Relaxed structures: In0.125Ga0.875As/GaAs0.6875P0.3125 on GaAs(001)

Each layer is strained to the substrate's lattice, and an alloy is one quasirandom cell.

A superlattice of the two layers (As42Ga44In4P6), relaxed in r2SCAN:
96
Lattice="7.9917 0 0 0 7.9917 0 0 0 33.8336" pbc="T T T"
Ga 0.011 4.017 0.707
Ga 3.985 4.008 0.731
In 0.027 7.975 0.742
Ga 3.968 7.978 0.758
As 6 4.088 2.1
As 1.993 3.996 2.178
As 5.904 7.896 2.194
As 2.085 0.005 2.293
In 5.986 2.02 3.641
Ga 2.011 5.971 3.648
Ga 5.979 5.971 3.644
Ga 2.014 2.025 3.656
As 0.09 2 5.141
As 3.996 5.974 5.078
As 7.99 5.989 5.057
As 3.911 2.009 5.159
Ga 0.015 4.011 6.513
Ga 3.984 4.009 6.513
Ga 0.015 7.974 6.509
Ga 3.982 7.972 6.51
As 2.012 4.01 7.918
As 5.982 3.996 7.898
As 1.999 7.979 7.938
As 5.993 7.99 7.917
Ga 2.013 2.012 9.324
Ga 5.978 2.012 9.326
Ga 2.012 5.981 9.324
Ga 5.976 5.979 9.324
As 0.002 2.088 10.698
As 0.011 5.908 10.675
As 3.993 1.998 10.776
As 3.979 5.994 10.756
Ga 0.026 4.013 12.181
Ga 3.977 4.009 12.185
In 0.022 7.981 12.194
Ga 3.977 7.977 12.185
As 5.998 4.086 13.546
As 5.897 7.901 13.64
As 2.096 0.005 13.726
As 2.003 3.994 13.653
Ga 2.023 2.008 15.114
In 5.98 2.023 15.092
Ga 2.02 5.986 15.099
Ga 5.974 5.97 15.084
As 4.004 5.977 16.533
As 7.987 6.002 16.487
As 0.089 1.989 16.581
As 3.916 2.006 16.625
Ga 0.019 4.017 17.92
Ga 3.982 4.013 17.972
Ga 4.021 7.968 17.974
Ga 7.971 7.97 17.962
As 6.01 3.997 19.32
P 6 7.988 19.306
As 1.986 4.019 19.361
As 1.996 7.967 19.365
Ga 5.999 1.948 20.676
Ga 1.994 2.004 20.738
Ga 6.003 6.041 20.677
Ga 1.991 5.988 20.78
As 4.016 2.001 22.114
As 7.973 1.997 22.123
As 4.025 5.991 22.112
As 7.964 5.995 22.14
Ga 7.985 0.005 23.526
Ga 4.053 4.003 23.534
Ga 7.933 3.992 23.549
Ga 4.003 7.985 23.501
As 2.004 4.002 24.902
P 5.985 4.003 24.913
As 2.006 7.985 24.902
As 5.986 7.987 24.911
Ga 5.95 2.042 26.247
Ga 2.043 1.992 26.294
Ga 1.998 6 26.324
Ga 5.992 5.953 26.283
P 4.014 1.992 27.61
As 7.973 1.998 27.624
P 4.01 6 27.611
P 7.975 5.995 27.624
Ga 4.051 -0.001 28.946
Ga 4.001 3.996 28.891
Ga 7.984 4.042 28.966
Ga 7.931 7.948 28.99
As 2.008 0.001 30.319
As 2.028 3.995 30.307
As 5.959 4.002 30.329
P 5.978 7.984 30.354
Ga 2.014 2.007 31.723
Ga 5.969 1.966 31.698
Ga 2.029 5.985 31.698
Ga 5.955 6.024 31.708
As 0.011 5.917 33.035
As 7.983 2.077 33.074
As 3.996 1.986 33.169
As 3.975 6.005 33.153
